Relaxed structures from a DFT study of Be on Si's site next to interstitial H in SiC (P63mc); 4H polytype

They can include metastable forms, forms that only their symmetry keeps from distorting, and reference structures, such as a clean host or a free molecule. Many lattices were held, and may come from another functional. Learned potentials proposed many of the starting structures, and made any amorphous part.

A supercell with the defect (1 Be, 48 C, 1 H and 47 Si atoms, charge -1), relaxed in r2SCAN:
97
Lattice="9.2337 5.3311 0 -9.2337 5.3311 0 0 5.3311 10.0772" pbc="T T T"
Si -0.004 0.005 0.005
Si -1.528 2.669 0.005
Si 1.536 2.669 0.006
Si -6.159 5.329 0.005
Si -3.078 5.322 0.006
Si 0.003 5.329 0.005
Si 3.081 5.336 0.004
Si 6.155 5.319 0.005
Si -4.617 7.996 0.007
Si -1.54 7.996 0.008
Si 1.542 8 0.006
Si 4.605 8 0.005
C -1.531 2.668 1.855
C 1.537 2.662 1.895
C -6.156 5.329 1.894
C -3.078 5.326 1.893
C -0.001 5.329 1.895
C 3.079 5.332 1.891
C 6.155 5.32 1.856
C -4.619 7.996 1.896
C -1.538 7.996 1.896
C 1.54 7.993 1.895
C 4.607 7.998 1.855
C -0.003 10.663 1.892
Be 6.155 7.102 2.011
Si -0.038 1.788 2.503
Si -4.609 4.4 2.501
Si -1.546 4.401 2.502
Si 1.543 4.442 2.515
Si 4.646 4.468 2.502
Si -6.156 7.106 2.516
Si -3.078 7.102 2.515
Si 0.001 7.106 2.516
Si 3.116 7.118 2.502
Si -1.568 9.8 2.501
Si 1.536 9.773 2.515
H 6.178 7.142 3.577
C -1.537 4.434 4.413
C 1.543 4.443 4.413
C -6.156 7.106 4.414
C -3.077 7.103 4.412
C 0.001 7.107 4.414
C 3.085 7.111 4.412
C -4.61 9.776 4.412
C -1.544 9.776 4.412
C 1.536 9.774 4.413
C 4.616 9.766 4.412
C -0.005 12.442 4.412
C 6.158 7.111 4.651
Si -3.078 5.325 5.031
Si 0.001 5.33 5.032
Si 3.084 5.336 5.03
Si -7.697 7.997 5.032
Si -4.616 7.998 5.031
Si -1.539 7.998 5.032
Si 1.541 7.997 5.031
Si -0.005 10.667 5.03
Si 3.078 10.661 5.032
Si 4.592 8.011 5.084
Si 7.722 8.012 5.088
Si -3.077 10.636 5.081
C 0.002 5.331 6.924
C -4.618 7.996 6.921
C -1.54 7.996 6.922
C 1.539 7.998 6.923
C -6.156 10.665 6.922
C -0.002 10.665 6.922
C 3.074 10.662 6.924
C 6.155 10.659 6.922
C 1.537 13.329 6.923
C 4.601 8.003 6.959
C -3.079 10.649 6.958
C -1.524 13.335 6.962
Si -1.539 6.219 7.556
Si 1.538 6.223 7.557
Si -6.158 8.888 7.551
Si -3.079 8.877 7.571
Si 0 8.888 7.551
Si 3.068 8.891 7.574
Si 6.154 8.886 7.567
Si -4.621 11.55 7.571
Si -1.537 11.55 7.572
Si 1.537 11.554 7.557
Si 4.614 11.55 7.555
Si 0.007 14.223 7.575
C -1.539 6.219 9.442
C -6.165 8.892 9.436
C 0.007 8.892 9.436
C 6.155 8.875 9.446
C 4.615 11.55 9.441
C 1.538 6.224 9.453
C -3.079 8.88 9.451
C 3.073 8.889 9.463
C -4.62 11.549 9.462
C -1.538 11.549 9.462
C 1.538 11.555 9.453
C 0.003 14.22 9.464

A supercell with the defect (1 Be, 48 C, 1 H and 47 Si atoms, charge -1), relaxed in HSE06:
97
Lattice="9.2337 5.3311 0 -9.2337 5.3311 0 0 5.3311 10.0772" pbc="T T T"
Si -0.004 0.005 0.004
Si -1.528 2.669 0.005
Si 1.535 2.669 0.006
Si -6.159 5.329 0.005
Si -3.078 5.322 0.006
Si 0.003 5.329 0.005
Si 3.081 5.336 0.004
Si 6.155 5.319 0.004
Si -4.617 7.997 0.007
Si -1.54 7.997 0.007
Si 1.542 8 0.006
Si 4.605 8 0.004
C -1.531 2.668 1.855
C 1.537 2.662 1.896
C -6.156 5.329 1.895
C -3.078 5.326 1.893
C -0.001 5.329 1.895
C 3.079 5.331 1.892
C 6.155 5.32 1.856
C -4.619 7.996 1.896
C -1.538 7.996 1.896
C 1.54 7.993 1.895
C 4.607 7.998 1.855
C -0.002 10.663 1.892
Be 6.155 7.102 2.009
Si -0.037 1.788 2.503
Si -4.609 4.401 2.501
Si -1.546 4.402 2.502
Si 1.542 4.442 2.515
Si 4.645 4.468 2.502
Si -6.156 7.106 2.516
Si -3.078 7.103 2.515
Si 0.001 7.106 2.516
Si 3.116 7.118 2.502
Si -1.568 9.799 2.501
Si 1.536 9.773 2.515
H 6.178 7.143 3.576
C -1.536 4.434 4.413
C 1.543 4.443 4.413
C -6.156 7.106 4.414
C -3.077 7.103 4.413
C 0.001 7.107 4.414
C 3.084 7.111 4.412
C -4.61 9.776 4.412
C -1.544 9.776 4.412
C 1.536 9.774 4.413
C 4.616 9.766 4.412
C -0.005 12.442 4.412
C 6.158 7.111 4.65
Si -3.078 5.325 5.031
Si 0.001 5.33 5.032
Si 3.084 5.335 5.03
Si -7.697 7.996 5.031
Si -4.616 7.998 5.031
Si -1.539 7.998 5.031
Si 1.541 7.996 5.031
Si -0.005 10.666 5.03
Si 3.078 10.66 5.032
Si 4.592 8.011 5.084
Si 7.722 8.012 5.089
Si -3.077 10.636 5.081
C 0.002 5.331 6.924
C -4.618 7.996 6.922
C -1.54 7.996 6.922
C 1.539 7.998 6.923
C -6.156 10.665 6.923
C -0.002 10.665 6.922
C 3.074 10.662 6.924
C 6.155 10.659 6.922
C 1.537 13.329 6.923
C 4.601 8.003 6.96
C -3.079 10.649 6.959
C -1.523 13.335 6.963
Si -1.539 6.219 7.555
Si 1.538 6.223 7.557
Si -6.158 8.888 7.551
Si -3.079 8.877 7.571
Si 0 8.888 7.551
Si 3.068 8.891 7.574
Si 6.154 8.886 7.566
Si -1.537 11.55 7.572
Si -4.621 11.55 7.571
Si 1.537 11.554 7.557
Si 4.614 11.55 7.555
Si 0.008 14.223 7.575
C -1.539 6.219 9.442
C -6.165 8.892 9.436
C 0.007 8.892 9.436
C 6.155 8.876 9.446
C 4.615 11.55 9.441
C 1.538 6.224 9.453
C -3.079 8.88 9.451
C 3.073 8.889 9.463
C -4.62 11.549 9.462
C -1.538 11.549 9.462
C 1.538 11.555 9.453
C 0.003 14.221 9.464

A supercell with the defect (1 Be, 48 C, 1 H and 47 Si atoms, charge -1), relaxed in PBEsol:
97
Lattice="9.2337 5.3311 0 -9.2337 5.3311 0 0 5.3311 10.0772" pbc="T T T"
Si -1.538 2.664 0.011
Si 1.532 2.666 0.006
Si -6.161 5.327 0.003
Si -3.081 5.321 0.006
Si -0.001 5.325 0.007
Si 3.078 5.333 0.003
Si 6.151 5.318 0.007
Si 9.227 5.336 0.007
Si -4.62 7.994 0.007
Si -1.543 7.995 0.007
Si 1.54 7.997 0.008
Si 4.602 7.998 0.005
C -1.552 2.656 1.867
C 1.53 2.659 1.897
C -6.159 5.326 1.893
C -3.082 5.324 1.894
C -0.007 5.324 1.897
C 3.074 5.327 1.89
C 6.148 5.315 1.861
C -4.625 7.992 1.896
C -1.542 7.993 1.896
C 1.535 7.989 1.897
C 4.6 7.995 1.858
C -0.006 10.662 1.895
Be 6.12 7.082 2.035
Si -0.044 1.786 2.507
Si -4.613 4.401 2.5
Si -1.552 4.398 2.506
Si 1.538 4.439 2.516
Si 4.638 4.462 2.501
Si -6.162 7.103 2.516
Si -3.082 7.101 2.515
Si -0.004 7.102 2.516
Si 3.109 7.114 2.502
Si -1.57 9.795 2.501
Si 1.533 9.77 2.515
H 6.412 7.277 3.56
C -1.537 4.433 4.418
C 1.542 4.442 4.414
C -6.157 7.106 4.414
C -3.078 7.103 4.412
C 0.001 7.106 4.414
C 3.084 7.109 4.408
C -4.612 9.776 4.408
C -1.541 9.773 4.408
C 1.536 9.773 4.413
C 4.615 9.77 4.408
C -0.007 12.443 4.417
C 6.176 7.122 4.623
Si -3.079 5.326 5.031
Si 0 5.33 5.034
Si 3.083 5.335 5.029
Si -7.697 7.996 5.034
Si -4.617 7.999 5.03
Si -1.54 7.997 5.031
Si 1.541 7.996 5.031
Si -0.005 10.665 5.031
Si 3.077 10.66 5.032
Si 4.601 8.011 5.061
Si 7.731 8.017 5.116
Si -3.074 10.644 5.058
C 0.001 5.331 6.926
C -4.619 7.996 6.92
C -1.541 7.996 6.921
C 1.538 7.997 6.922
C 4.605 8 6.945
C -6.157 10.665 6.921
C -3.08 10.655 6.944
C -0.003 10.664 6.923
C 3.073 10.661 6.923
C 6.153 10.659 6.922
C 1.537 13.328 6.925
C -1.519 13.338 6.98
Si -1.542 6.219 7.557
Si 1.538 6.223 7.557
Si -6.159 8.888 7.551
Si -3.081 8.88 7.566
Si -0.002 8.886 7.553
Si 3.07 8.889 7.568
Si 6.152 8.886 7.567
Si -1.539 11.549 7.572
Si -4.621 11.551 7.565
Si 1.535 11.553 7.558
Si 4.613 11.55 7.555
Si 0.012 14.226 7.584
C -1.544 6.216 9.444
C -6.167 8.89 9.436
C -3.083 8.88 9.449
C 0 8.887 9.44
C 6.15 8.874 9.447
C 4.612 11.549 9.442
C 1.535 6.222 9.453
C 3.071 8.886 9.46
C -4.622 11.548 9.458
C -1.541 11.546 9.463
C 1.534 11.552 9.454
C 0.002 14.22 9.471

A supercell with the defect (1 Be, 48 C, 1 H and 47 Si atoms, charge -1), relaxed in RPBE:
97
Lattice="9.2337 5.3311 0 -9.2337 5.3311 0 0 5.3311 10.0772" pbc="T T T"
Si -0.004 0.005 0.005
Si -1.529 2.668 0.007
Si 1.535 2.668 0.006
Si -6.159 5.328 0.005
Si -3.078 5.322 0.006
Si 0.002 5.328 0.006
Si 3.081 5.336 0.004
Si 6.155 5.32 0.006
Si -4.617 7.996 0.007
Si -1.54 7.997 0.008
Si 1.543 7.999 0.007
Si 4.606 7.999 0.007
C -1.537 2.664 1.861
C 1.536 2.661 1.896
C -6.155 5.328 1.895
C -3.078 5.327 1.894
C -0.002 5.328 1.896
C 3.078 5.331 1.892
C 6.155 5.326 1.861
C -4.62 7.997 1.897
C -1.538 7.997 1.897
C 1.541 7.992 1.896
C 4.613 7.994 1.86
C -0.002 10.663 1.893
Be 6.155 7.101 2.003
Si -0.038 1.787 2.504
Si -4.608 4.401 2.502
Si -1.547 4.401 2.503
Si 1.542 4.441 2.516
Si 4.645 4.468 2.502
Si -6.156 7.105 2.516
Si -3.078 7.103 2.515
Si 0.001 7.106 2.516
Si 3.116 7.117 2.503
Si -1.567 9.8 2.502
Si 1.537 9.772 2.516
H 6.183 7.154 3.562
C -1.536 4.435 4.412
C 1.543 4.443 4.413
C -6.156 7.106 4.414
C -3.077 7.104 4.412
C 0.001 7.107 4.414
C 3.084 7.111 4.41
C -4.611 9.775 4.41
C -1.543 9.775 4.411
C 1.536 9.774 4.413
C 4.616 9.767 4.411
C -0.004 12.442 4.411
C 6.158 7.112 4.642
Si -3.078 5.325 5.03
Si 0.001 5.33 5.032
Si 3.083 5.335 5.03
Si -7.697 7.996 5.031
Si -4.616 7.998 5.031
Si -1.539 7.998 5.031
Si 1.541 7.996 5.031
Si -0.005 10.667 5.03
Si 3.078 10.661 5.032
Si 4.591 8.011 5.082
Si 7.723 8.013 5.088
Si -3.077 10.636 5.077
C 0.002 5.331 6.924
C -4.618 7.996 6.921
C -1.54 7.996 6.921
C 1.539 7.998 6.923
C -6.156 10.665 6.922
C -0.002 10.665 6.922
C 3.074 10.662 6.924
C 6.155 10.659 6.922
C 1.537 13.329 6.923
C 4.601 8.003 6.959
C -3.079 10.65 6.957
C -1.524 13.335 6.963
Si -1.54 6.219 7.556
Si 1.538 6.223 7.558
Si -6.158 8.888 7.551
Si -3.08 8.877 7.571
Si -0.001 8.888 7.552
Si 3.067 8.892 7.574
Si 6.154 8.886 7.566
Si -4.621 11.55 7.571
Si -1.538 11.55 7.572
Si 1.537 11.554 7.558
Si 4.614 11.55 7.555
Si 0.008 14.224 7.576
C -1.54 6.219 9.443
C -6.164 8.891 9.437
C 0.006 8.891 9.437
C 6.154 8.876 9.447
C 4.615 11.55 9.442
C 1.538 6.223 9.453
C -3.079 8.88 9.452
C 3.073 8.889 9.463
C -4.62 11.549 9.462
C -1.538 11.549 9.462
C 1.538 11.554 9.453
C 0.003 14.22 9.465
